Relaxed structures from a DFT study of these cases:
- MoO2Cl2 adsorbed on a full inhibitor layer of acetylacetone (enol) (bound by Hacac + OH* → C5H7O2* + H2O; 2.0 per nm²) on amorphous TiO2 with 4.1 OH per nm²
- the reaction O-H* + MoO2Cl2 → O-MoO2Cl* + HCl at a full inhibitor layer of acetylacetone (enol) (bound by Hacac + OH* → C5H7O2* + H2O; 2.0 per nm²) on amorphous TiO2 with 4.1 OH per nm²
- the reaction [C5H7O2]* + MoO2Cl2 → Cl* + [C5H7O2]MoO2Cl* at a full inhibitor layer of acetylacetone (enol) (bound by Hacac + OH* → C5H7O2* + H2O; 2.0 per nm²) on amorphous TiO2 with 4.1 OH per nm²
- MoO2Cl2 adsorbed on a full inhibitor layer of acetylacetone (enol) (bound by Hacac + OH* → C5H7O2* + H2O; 2.0 per nm²), less one molecule per cell, on amorphous TiO2 with 4.1 OH per nm²
- the reaction O-H* + MoO2Cl2 → O-MoO2Cl* + HCl at a full inhibitor layer of acetylacetone (enol) (bound by Hacac + OH* → C5H7O2* + H2O; 2.0 per nm²), less one molecule per cell, on amorphous TiO2 with 4.1 OH per nm²
- the reaction [C5H7O2]* + MoO2Cl2 → Cl* + [C5H7O2]MoO2Cl* at a full inhibitor layer of acetylacetone (enol) (bound by Hacac + OH* → C5H7O2* + H2O; 2.0 per nm²), less one molecule per cell, on amorphous TiO2 with 4.1 OH per nm²

They can include metastable forms and reference structures, such as a clean host or a free molecule. Learned potentials proposed many of the starting structures, and made any amorphous part.

A slab (C10ClH17MoO79Ti36), relaxed in r2SCAN+rVV10 with the first 47 atoms held:
144
Lattice="13 0 0 -6.5 11.2583 0 0 0 27.5" pbc="T T F"
O 7.145 3.862 6
O -3.152 5.491 6.403
O 4.19 3.112 6.476
O 3.922 0.177 6.751
Ti 8.773 4.061 6.781
O -2.293 8.465 6.923
O 9.6 2.466 7.042
Ti 5.65 3.967 7.069
Ti -2.344 6.75 7.476
Ti 3.905 1.723 7.724
O 5.365 5.664 7.66
Ti -2.189 10.043 7.885
O -0.652 6.258 7.987
Ti 9.406 1.253 8.396
O 8.118 4.448 8.43
O 4.618 8.38 8.356
O 4.009 11.092 8.418
O 5.609 2.754 8.466
O 7.615 0.843 8.588
O 2.293 1.978 8.579
O -0.467 9.516 8.633
O -3.709 9.711 8.83
Ti 5.281 6.845 9.042
O 4.681 0.531 9.054
O -3.212 6.684 9.059
O 7.301 7.459 9.077
O 1.489 4.777 9.332
O 6.505 10.214 9.357
Ti 4.756 9.804 9.48
Ti 6.247 1.338 9.596
Ti 8.244 5.801 9.605
Ti 0.101 5.889 9.558
Ti -5.105 9.102 9.731
O 9.809 2.031 9.945
O 3.756 6.204 9.909
Ti 1.299 1.832 10.098
Ti 0.307 9.35 10.187
O 2.165 9.78 10.227
O -0.526 1.768 10.281
O 6.402 5.481 10.282
O 0.693 7.411 10.531
Ti 2.87 4.807 10.566
O -1.097 5.112 10.661
O 4.293 3.589 10.766
O 5.373 8.192 10.752
O -0.17 11.157 10.923
O 1.778 0.325 10.963
O 6.778 2.563 11.095
Ti 10.991 1.438 11.203
O 8.894 5.031 11.154
O -1.408 8.99 11.225
O 1.803 3.085 11.346
O 4.383 10.741 11.273
Ti 5.807 4.254 11.439
O -4.398 8.777 11.435
Ti -2.46 4.957 11.834
Ti 2.669 10.121 11.947
O 1.946 5.524 12.098
O 8.772 0.719 12.172
O 10.696 3.067 12.154
O 4.67 5.583 12.329
Ti 1.499 7.303 12.308
O 3.117 8.128 12.344
Ti -2.817 8.587 12.322
Ti 5.062 7.499 12.357
O 0.928 9.337 12.401
O -2.467 6.767 12.515
Ti -0.748 10.392 12.636
Ti 2.165 0.109 12.736
Ti 7.457 1.822 12.691
O -2.687 10.631 12.733
O 6.804 6.988 13.005
O 11.917 1.224 13.112
Ti 1.862 3.416 13.214
O 6.295 3.919 13.338
O 5.498 9.032 13.329
O 6.277 0.705 13.494
O 2.17 1.675 13.598
O -5.557 10.37 13.641
O -2.253 4.762 13.796
O -1.198 9.014 13.834
Ti -1.461 3.02 13.891
O 0.545 6.891 13.924
Ti 5.402 10.805 13.901
O 0.252 3.707 13.961
H 0.32 5.954 14.049
O -3.836 8.177 14.043
Ti 7.29 8.387 13.981
O 3.472 10.474 14.003
O 8.349 2.625 14.142
O 3.227 4.09 14.227
Ti 4.768 4.997 14.163
Ti -2.979 6.452 14.409
O 4.496 6.818 14.506
H 7.11 0.382 14.982
O 8.473 5.639 15.023
Ti 7.44 4.192 15.063
O 1.328 9.051 15.211
Ti -0.382 8.238 15.317
O 10.769 2.451 15.401
O -1.719 6.909 15.538
O 7.859 0.39 15.611
Ti 2.684 10.092 15.613
O 5.707 10.873 15.635
O 5.834 4.759 15.674
O 6.554 8.339 15.719
Ti 9.047 1.924 15.816
Ti 4.796 7.428 16.213
O -1.074 9.718 16.374
O 3.822 8.872 16.494
O 8.123 3.241 16.556
O -4.313 9.846 16.602
H 2.231 3.602 16.71
O 3.38 6.115 16.737
O 9.809 0.385 16.841
H 10.773 0.409 16.945
Mo 7.034 10.052 16.885
H 5.493 1.021 17.07
O 0.312 7.572 17.118
H 1.235 4.92 17.309
C 2.11 4.31 17.538
C -0.668 10.229 17.478
C 3.326 5.168 17.593
Cl 0.623 0.983 17.726
H 4.129 0.18 17.788
C 5.216 0.284 17.828
O 5.667 6.736 17.791
C 0.658 8.268 18.121
O 6.601 9.289 18.326
C 0.254 9.601 18.31
H 1.96 3.737 18.451
C 4.355 4.924 18.508
C 5.498 5.712 18.55
H 5.527 0.639 18.807
H 2.56 7.654 18.79
H 7.454 5.018 18.87
C 1.527 7.608 19.145
H 4.262 4.094 19.193
H 1.256 6.559 19.247
H 0.556 10.105 19.218
C 6.631 5.416 19.471
H 6.982 6.342 19.927
H 1.474 8.109 20.11
H 6.363 4.687 20.231
